Relaxed structures from a DFT study of these cases:
- Si2Cl6 adsorbed on Si(100)-(2×1), with one H on each dimer atom
- the reaction Si-H* + Si2Cl6 → Si-Cl* + SiH(SiCl3)Cl2 on Si(100)-(2×1), with one H on each dimer atom
- the reaction Si-H* + Si2Cl6 → Si-Si(SiCl3)Cl2* + HCl on Si(100)-(2×1), with one H on each dimer atom

They can include metastable forms and reference structures, such as a clean host or a free molecule. Learned potentials proposed many of the starting structures, and made any amorphous part.

A slab (6 Cl, 24 H and 58 Si atoms), relaxed in r2SCAN+rVV10 with the first 32 atoms held:
88
Lattice="10.8715 0 0 0 10.8715 0 0 0 30" pbc="T T F"
H 0.806 0.806 6.006
H 6.239 0.804 6
H 1.912 1.912 6.006
H 7.35 1.914 6
H 3.524 3.524 6.006
H 8.957 3.522 6
H 4.63 4.63 6.006
H 10.068 4.632 6
H 0.804 6.239 6
H 6.242 6.242 6.006
H 7.348 7.348 6.006
H 1.914 7.35 6
H 3.522 8.957 6
H 8.959 8.959 6.006
H 4.632 10.068 6
H 10.066 10.066 6.006
Si 0 0 6.928
Si 5.436 0 6.928
Si 2.718 2.718 6.928
Si 8.154 2.718 6.928
Si 0 5.436 6.928
Si 5.436 5.436 6.928
Si 2.718 8.154 6.928
Si 8.154 8.154 6.928
Si 4.077 1.359 8.287
Si 9.513 1.359 8.287
Si 1.359 4.077 8.287
Si 6.795 4.077 8.287
Si 4.077 6.795 8.287
Si 9.513 6.795 8.287
Si 1.359 9.513 8.287
Si 6.795 9.513 8.287
Si 8.13 0.023 9.643
Si 5.459 2.694 9.642
Si 10.85 2.74 9.645
Si 8.176 5.414 9.644
Si 2.695 5.46 9.643
Si 0.024 8.131 9.642
Si 5.412 8.178 9.645
Si 2.742 10.848 9.645
Si 1.361 1.358 10.92
Si 4.076 4.076 10.914
Si 6.794 6.796 10.92
Si 9.514 9.514 10.915
Si 6.79 1.355 11.082
Si 9.513 4.077 11.083
Si 1.363 6.8 11.082
Si 4.077 9.513 11.089
Si 2.721 2.717 12.234
Si 5.432 5.433 12.232
Si 8.156 8.158 12.232
Si 0.001 10.869 12.234
Si 5.433 0.001 12.493
Si 8.149 2.713 12.476
Si 0.005 5.44 12.476
Si 2.718 8.157 12.493
Si 9.583 1.282 13.716
Si 3.997 1.437 13.737
Si 1.437 4.007 13.716
Si 6.717 4.146 13.717
Si 4.15 6.713 13.73
Si 9.444 6.873 13.717
Si 6.877 9.44 13.73
Si 1.281 9.593 13.737
Si 2.188 0.531 14.944
Si 0.49 2.228 14.928
Si 4.93 3.228 14.95
Si 7.668 5.922 14.929
Si 5.969 7.622 14.913
Si 10.362 8.66 14.95
Si 3.222 4.924 14.95
Si 8.665 10.368 14.95
H 0.112 2.606 16.323
H 5.315 2.858 16.345
H 2.829 5.289 16.342
H 8.053 5.537 16.316
H 5.605 7.986 16.31
H 10.731 8.276 16.345
H 8.299 10.76 16.343
H 2.525 0.194 16.353
Cl 2.915 8.299 17.482
Cl 5.286 10.675 17.492
Cl 5.536 5.686 18.329
Cl 7.9 8.053 18.332
Si 4.448 9.136 18.534
Si 6.076 7.51 19.061
Cl 3.684 9.89 20.264
Cl 6.219 7.364 21.086

A slab (6 Cl, 24 H and 58 Si atoms), relaxed in r2SCAN+rVV10 with the first 32 atoms held:
88
Lattice="10.8715 0 0 0 10.8715 0 0 0 30" pbc="T T F"
H 0.806 0.806 6.006
H 6.239 0.804 6
H 1.912 1.912 6.006
H 7.35 1.914 6
H 3.524 3.524 6.006
H 8.957 3.522 6
H 4.63 4.63 6.006
H 10.068 4.632 6
H 0.804 6.239 6
H 6.242 6.242 6.006
H 7.348 7.348 6.006
H 1.914 7.35 6
H 3.522 8.957 6
H 8.959 8.959 6.006
H 4.632 10.068 6
H 10.066 10.066 6.006
Si 0 0 6.928
Si 5.436 0 6.928
Si 2.718 2.718 6.928
Si 8.154 2.718 6.928
Si 0 5.436 6.928
Si 5.436 5.436 6.928
Si 2.718 8.154 6.928
Si 8.154 8.154 6.928
Si 4.077 1.359 8.287
Si 9.513 1.359 8.287
Si 1.359 4.077 8.287
Si 6.795 4.077 8.287
Si 4.077 6.795 8.287
Si 9.513 6.795 8.287
Si 1.359 9.513 8.287
Si 6.795 9.513 8.287
Si 8.13 0.024 9.644
Si 5.459 2.695 9.644
Si 10.85 2.74 9.644
Si 8.176 5.414 9.644
Si 2.695 5.459 9.643
Si 0.024 8.131 9.644
Si 5.412 8.178 9.643
Si 2.742 10.848 9.643
Si 1.362 1.358 10.917
Si 4.077 4.077 10.917
Si 6.792 6.796 10.917
Si 9.513 9.513 10.917
Si 6.793 1.358 11.084
Si 9.513 4.077 11.081
Si 1.361 6.796 11.084
Si 4.077 9.513 11.086
Si 2.721 2.716 12.234
Si 5.433 5.438 12.234
Si 8.151 8.156 12.231
Si 0.003 10.869 12.231
Si 5.435 0 12.488
Si 8.153 2.718 12.48
Si 0.001 5.436 12.48
Si 2.719 8.154 12.489
Si 9.591 1.285 13.717
Si 4.002 1.436 13.731
Si 1.436 4.001 13.721
Si 6.718 4.153 13.72
Si 4.152 6.718 13.732
Si 9.435 6.869 13.717
Si 6.87 9.437 13.729
Si 1.284 9.588 13.73
Si 2.204 0.515 14.941
Si 0.503 2.215 14.939
Si 4.93 3.23 14.943
Si 3.224 4.924 14.943
Si 7.651 5.939 14.939
Si 5.95 7.64 14.941
Si 10.357 8.659 14.935
Si 8.668 10.367 14.935
H 2.569 0.149 16.338
H 0.125 2.591 16.334
H 5.309 2.877 16.342
H 2.845 5.276 16.342
H 8.029 5.563 16.334
H 5.586 8.005 16.338
H 10.703 8.278 16.336
H 8.322 10.748 16.335
Cl 5.599 0.019 17.502
Cl 2.558 8.137 17.491
Si 3.642 8.432 19.187
Si 4.5 10.598 19.19
Cl 2.976 1.072 19.257
Cl 5.168 7.089 19.267
Cl 2.439 8.192 20.808
Cl 5.691 10.837 20.821

A slab (6 Cl, 24 H and 58 Si atoms), relaxed in r2SCAN+rVV10 with the first 32 atoms held:
88
Lattice="10.8715 0 0 0 10.8715 0 0 0 30" pbc="T T F"
H 0.806 0.806 6.006
H 6.239 0.804 6
H 1.912 1.912 6.006
H 7.35 1.914 6
H 3.524 3.524 6.006
H 8.957 3.522 6
H 4.63 4.63 6.006
H 10.068 4.632 6
H 0.804 6.239 6
H 6.242 6.242 6.006
H 7.348 7.348 6.006
H 1.914 7.35 6
H 3.522 8.957 6
H 8.959 8.959 6.006
H 4.632 10.068 6
H 10.066 10.066 6.006
Si 0 0 6.928
Si 5.436 0 6.928
Si 2.718 2.718 6.928
Si 8.154 2.718 6.928
Si 0 5.436 6.928
Si 5.436 5.436 6.928
Si 2.718 8.154 6.928
Si 8.154 8.154 6.928
Si 4.077 1.359 8.287
Si 9.513 1.359 8.287
Si 1.359 4.077 8.287
Si 6.795 4.077 8.287
Si 4.077 6.795 8.287
Si 9.513 6.795 8.287
Si 1.359 9.513 8.287
Si 6.795 9.513 8.287
Si 8.131 0.024 9.643
Si 5.459 2.695 9.644
Si 10.846 2.744 9.642
Si 8.177 5.413 9.645
Si 2.695 5.459 9.642
Si 0.024 8.131 9.644
Si 5.415 8.175 9.644
Si 2.741 10.849 9.644
Si 1.356 1.363 10.912
Si 4.076 4.078 10.917
Si 6.797 6.793 10.923
Si 9.512 9.514 10.917
Si 6.797 1.359 11.084
Si 9.512 4.077 11.087
Si 1.359 6.793 11.084
Si 4.08 9.51 11.082
Si 10.869 0.007 12.228
Si 2.712 2.721 12.228
Si 5.435 5.433 12.237
Si 8.157 8.155 12.237
Si 8.156 2.716 12.489
Si 0.002 5.434 12.489
Si 2.72 8.151 12.481
Si 5.439 10.87 12.481
Si 9.591 1.283 13.733
Si 3.997 1.434 13.709
Si 1.435 3.999 13.732
Si 6.715 4.144 13.73
Si 4.153 6.717 13.729
Si 9.446 6.875 13.73
Si 6.873 9.437 13.729
Si 1.285 9.593 13.709
Si 2.217 0.501 14.934
Si 0.516 2.203 14.949
Si 4.919 3.212 14.94
Si 3.228 4.925 14.948
Si 7.64 5.951 14.918
Si 5.939 7.651 14.948
Si 10.378 8.671 14.94
Si 8.665 10.362 14.949
H 2.6 0.118 16.326
H 0.152 2.567 16.349
H 5.267 2.796 16.327
H 2.86 5.301 16.346
H 8.027 5.565 16.305
H 5.567 8.022 16.345
H 10.794 8.322 16.326
H 8.289 10.73 16.347
Cl 8.09 2.822 17.553
Cl 10.77 5.5 17.561
Cl 5.782 5.127 18.312
Cl 8.464 7.808 18.315
Si 7.587 4.334 18.824
Si 9.255 6.002 18.828
Cl 7.433 3.556 20.699
Cl 10.027 6.155 20.705

A slab (6 Cl, 24 H and 58 Si atoms), relaxed in r2SCAN+rVV10 with the first 32 atoms held:
88
Lattice="10.8715 0 0 0 10.8715 0 0 0 30" pbc="T T F"
H 0.806 0.806 6.006
H 6.239 0.804 6
H 1.912 1.912 6.006
H 7.35 1.914 6
H 3.524 3.524 6.006
H 8.957 3.522 6
H 4.63 4.63 6.006
H 10.068 4.632 6
H 0.804 6.239 6
H 6.242 6.242 6.006
H 7.348 7.348 6.006
H 1.914 7.35 6
H 3.522 8.957 6
H 8.959 8.959 6.006
H 4.632 10.068 6
H 10.066 10.066 6.006
Si 0 0 6.928
Si 5.436 0 6.928
Si 2.718 2.718 6.928
Si 8.154 2.718 6.928
Si 0 5.436 6.928
Si 5.436 5.436 6.928
Si 2.718 8.154 6.928
Si 8.154 8.154 6.928
Si 4.077 1.359 8.287
Si 9.513 1.359 8.287
Si 1.359 4.077 8.287
Si 6.795 4.077 8.287
Si 4.077 6.795 8.287
Si 9.513 6.795 8.287
Si 1.359 9.513 8.287
Si 6.795 9.513 8.287
Si 8.132 0.024 9.643
Si 5.459 2.696 9.643
Si 10.848 2.74 9.643
Si 8.176 5.413 9.643
Si 2.696 5.461 9.644
Si 0.026 8.131 9.644
Si 5.411 8.176 9.644
Si 2.741 10.846 9.644
Si 1.358 1.356 10.917
Si 4.078 4.08 10.917
Si 6.791 6.793 10.917
Si 9.517 9.515 10.916
Si 6.794 1.359 11.082
Si 9.513 4.078 11.082
Si 1.364 6.799 11.086
Si 4.073 9.509 11.086
Si 2.717 2.718 12.224
Si 5.433 5.438 12.241
Si 8.153 8.156 12.222
Si 0.003 10.869 12.24
Si 8.153 2.719 12.482
Si 0.004 5.438 12.479
Si 2.718 8.153 12.5
Si 5.433 10.87 12.479
Si 9.587 1.285 13.724
Si 3.998 1.435 13.713
Si 1.438 4.001 13.716
Si 6.72 4.151 13.727
Si 4.155 6.716 13.746
Si 9.437 6.874 13.71
Si 6.87 9.435 13.714
Si 1.282 9.591 13.746
Si 2.21 0.525 14.946
Si 0.503 2.221 14.939
Si 4.932 3.212 14.941
Si 3.228 4.911 14.947
Si 7.659 5.941 14.935
Si 5.959 7.646 14.943
Si 10.345 8.664 14.942
Si 8.65 10.37 14.937
H 2.598 0.187 16.346
H 0.129 2.603 16.333
H 5.305 2.813 16.33
H 2.833 5.254 16.343
H 8.06 5.568 16.324
H 5.617 8.043 16.338
H 10.68 8.275 16.342
H 8.268 10.743 16.332
Cl 2.617 8.156 17.29
Cl 5.653 5.409 18.268
Si 3.526 8.155 19.111
Cl 5.115 9.423 19.088
Cl 2.643 4.73 19.509
Si 4.235 5.993 19.606
Cl 2.193 8.756 20.524
Cl 5.023 5.962 21.481

A slab (6 Cl, 24 H and 58 Si atoms), relaxed in r2SCAN+rVV10 with the first 32 atoms held:
88
Lattice="10.8715 0 0 0 10.8715 0 0 0 30" pbc="T T F"
H 0.806 0.806 6.006
H 6.239 0.804 6
H 1.912 1.912 6.006
H 7.35 1.914 6
H 3.524 3.524 6.006
H 8.957 3.522 6
H 4.63 4.63 6.006
H 10.068 4.632 6
H 0.804 6.239 6
H 6.242 6.242 6.006
H 7.348 7.348 6.006
H 1.914 7.35 6
H 3.522 8.957 6
H 8.959 8.959 6.006
H 4.632 10.068 6
H 10.066 10.066 6.006
Si 0 0 6.928
Si 5.436 0 6.928
Si 2.718 2.718 6.928
Si 8.154 2.718 6.928
Si 0 5.436 6.928
Si 5.436 5.436 6.928
Si 2.718 8.154 6.928
Si 8.154 8.154 6.928
Si 4.077 1.359 8.287
Si 9.513 1.359 8.287
Si 1.359 4.077 8.287
Si 6.795 4.077 8.287
Si 4.077 6.795 8.287
Si 9.513 6.795 8.287
Si 1.359 9.513 8.287
Si 6.795 9.513 8.287
Si 8.13 0.025 9.644
Si 5.46 2.694 9.643
Si 10.849 2.741 9.644
Si 8.177 5.412 9.644
Si 2.696 5.458 9.644
Si 0.022 8.132 9.644
Si 5.413 8.177 9.643
Si 2.741 10.849 9.644
Si 1.359 1.359 10.918
Si 4.078 4.074 10.917
Si 6.795 6.795 10.917
Si 9.512 9.516 10.917
Si 6.795 1.359 11.087
Si 9.511 4.075 11.084
Si 1.359 6.795 11.082
Si 4.079 9.514 11.084
Si 10.87 0.003 12.234
Si 2.72 2.715 12.234
Si 5.438 5.433 12.232
Si 8.152 8.157 12.232
Si 5.436 0.001 12.489
Si 8.154 2.717 12.489
Si 0 5.435 12.48
Si 2.718 8.155 12.481
Si 9.59 1.284 13.732
Si 4 1.434 13.732
Si 1.435 4.001 13.721
Si 6.719 4.153 13.73
Si 4.152 6.717 13.717
Si 9.438 6.873 13.717
Si 6.87 9.437 13.73
Si 1.283 9.589 13.721
Si 2.206 0.506 14.944
Si 0.513 2.213 14.944
Si 4.922 3.232 14.941
Si 3.221 4.933 14.939
Si 7.65 5.95 14.936
Si 5.941 7.64 14.937
Si 10.369 8.657 14.939
Si 8.668 10.358 14.942
H 2.558 0.128 16.343
H 0.16 2.591 16.343
H 5.289 2.868 16.338
H 2.845 5.311 16.335
H 8.031 5.603 16.336
H 5.56 7.986 16.337
H 10.745 8.279 16.335
H 8.301 10.721 16.339
Cl 8.176 2.868 17.498
Cl 5.409 10.716 17.499
Si 5.701 0.941 19.188
Si 7.874 1.781 19.19
Cl 9.203 0.243 19.265
Cl 4.369 2.477 19.251
Cl 8.124 2.978 20.816
Cl 5.445 10.623 20.818

A slab (6 Cl, 24 H and 58 Si atoms), relaxed in r2SCAN+rVV10 with the first 32 atoms held:
88
Lattice="10.8715 0 0 0 10.8715 0 0 0 30" pbc="T T F"
H 0.806 0.806 6.006
H 6.239 0.804 6
H 1.912 1.912 6.006
H 7.35 1.914 6
H 3.524 3.524 6.006
H 8.957 3.522 6
H 4.63 4.63 6.006
H 10.068 4.632 6
H 0.804 6.239 6
H 6.242 6.242 6.006
H 7.348 7.348 6.006
H 1.914 7.35 6
H 3.522 8.957 6
H 8.959 8.959 6.006
H 4.632 10.068 6
H 10.066 10.066 6.006
Si 0 0 6.928
Si 5.436 0 6.928
Si 2.718 2.718 6.928
Si 8.154 2.718 6.928
Si 0 5.436 6.928
Si 5.436 5.436 6.928
Si 2.718 8.154 6.928
Si 8.154 8.154 6.928
Si 4.077 1.359 8.287
Si 9.513 1.359 8.287
Si 1.359 4.077 8.287
Si 6.795 4.077 8.287
Si 4.077 6.795 8.287
Si 9.513 6.795 8.287
Si 1.359 9.513 8.287
Si 6.795 9.513 8.287
Si 8.132 0.022 9.644
Si 5.458 2.696 9.644
Si 10.849 2.741 9.644
Si 8.178 5.412 9.642
Si 2.694 5.46 9.644
Si 0.025 8.129 9.643
Si 5.413 8.177 9.643
Si 2.741 10.849 9.643
Si 1.36 1.359 10.918
Si 4.075 4.077 10.919
Si 6.798 6.796 10.915
Si 9.515 9.511 10.917
Si 6.795 1.36 11.082
Si 9.514 4.079 11.084
Si 1.358 6.794 11.086
Si 4.075 9.513 11.083
Si 2.714 2.72 12.236
Si 5.438 5.438 12.228
Si 8.157 8.153 12.233
Si 0.003 10.869 12.233
Si 5.435 0.001 12.481
Si 8.155 2.719 12.481
Si -0.001 5.436 12.49
Si 2.716 8.156 12.484
Si 9.59 1.283 13.719
Si 4 1.435 13.723
Si 1.431 3.999 13.734
Si 6.718 4.153 13.719
Si 4.156 6.723 13.717
Si 9.437 6.872 13.733
Si 6.872 9.439 13.719
Si 1.282 9.587 13.732
Si 2.214 0.508 14.945
Si 0.506 2.203 14.946
Si 4.932 3.224 14.94
Si 3.234 4.93 14.926
Si 7.639 5.944 14.94
Si 5.944 7.651 14.938
Si 10.357 8.67 14.948
Si 8.655 10.372 14.94
H 2.596 0.143 16.342
H 0.115 2.551 16.342
H 5.307 2.851 16.337
H 2.875 5.324 16.314
H 7.989 5.565 16.34
H 5.583 8.032 16.335
H 10.718 8.308 16.349
H 8.275 10.752 16.333
Cl 10.714 5.377 17.524
Cl 2.745 8.037 17.6
Cl 2.408 3.527 18.601
Si 1.182 5.094 19.032
Si 2.377 7.082 19.36
Cl 4.137 6.665 20.289
Cl 1.253 8.307 20.532
Cl 0.178 4.669 20.751

A molecule (5 Cl, 1 H and 2 Si atoms), relaxed in r2SCAN+rVV10:
8
pbc="F F F"
H 1.429 -0.562 -1.675
Si 0.665 -0.884 -0.454
Cl -1.568 0.396 2.031
Si -0.589 0.921 0.327
Cl 0.652 2.491 0.713
Cl -1.944 1.476 -1.09
Cl -0.62 -2.415 -0.867
Cl 1.975 -1.423 1.016

A slab (5 Cl, 23 H and 58 Si atoms), relaxed in r2SCAN+rVV10 with the first 32 atoms held:
86
Lattice="10.8715 0 0 0 10.8715 0 0 0 30" pbc="T T F"
H 0.806 0.806 6.006
H 6.239 0.804 6
H 1.912 1.912 6.006
H 7.35 1.914 6
H 3.524 3.524 6.006
H 8.957 3.522 6
H 4.63 4.63 6.006
H 10.068 4.632 6
H 0.804 6.239 6
H 6.242 6.242 6.006
H 7.348 7.348 6.006
H 1.914 7.35 6
H 3.522 8.957 6
H 8.959 8.959 6.006
H 4.632 10.068 6
H 10.066 10.066 6.006
Si 0 0 6.928
Si 5.436 0 6.928
Si 2.718 2.718 6.928
Si 8.154 2.718 6.928
Si 0 5.436 6.928
Si 5.436 5.436 6.928
Si 2.718 8.154 6.928
Si 8.154 8.154 6.928
Si 4.077 1.359 8.287
Si 9.513 1.359 8.287
Si 1.359 4.077 8.287
Si 6.795 4.077 8.287
Si 4.077 6.795 8.287
Si 9.513 6.795 8.287
Si 1.359 9.513 8.287
Si 6.795 9.513 8.287
Si 8.131 0.025 9.644
Si 5.46 2.696 9.639
Si 10.846 2.744 9.646
Si 8.178 5.412 9.647
Si 2.693 5.459 9.644
Si 0.022 8.129 9.64
Si 5.417 8.173 9.646
Si 2.741 10.849 9.643
Si 1.357 1.361 10.915
Si 4.079 4.076 10.913
Si 6.799 6.791 10.928
Si 9.514 9.511 10.913
Si 6.801 1.372 11.082
Si 9.511 4.079 11.094
Si 1.346 6.789 11.082
Si 4.079 9.51 11.079
Si 10.868 0.001 12.226
Si 2.717 2.722 12.227
Si 5.436 5.427 12.239
Si 8.162 8.154 12.24
Si 5.443 0.01 12.466
Si 8.158 2.723 12.504
Si 10.867 5.433 12.505
Si 2.708 8.147 12.466
Si 9.594 1.277 13.732
Si 4.006 1.435 13.704
Si 1.441 3.995 13.734
Si 4.13 6.707 13.706
Si 6.882 9.46 13.707
Si 1.283 9.583 13.704
Si 6.704 4.146 13.756
Si 9.444 6.886 13.758
Si 2.233 0.485 14.919
Si 0.536 2.181 14.93
Si 7.599 5.991 14.935
Si 5.892 7.698 14.892
Si 4.914 3.205 14.961
Si 3.225 4.925 14.958
Si 10.384 8.677 14.962
Si 8.665 10.366 14.959
H 2.611 0.106 16.312
H 0.199 2.515 16.336
H 5.284 2.78 16.34
H 2.85 5.32 16.346
H 5.507 8.081 16.279
H 10.809 8.308 16.341
H 8.272 10.745 16.346
Si 7.706 5.887 17.271
Cl 8.702 2.535 17.935
Cl 0.194 4.921 17.88
Cl 5.827 5.393 17.972
Cl 8.189 7.772 17.963
Si 9.146 4.47 18.423
Cl 8.962 4.698 20.435
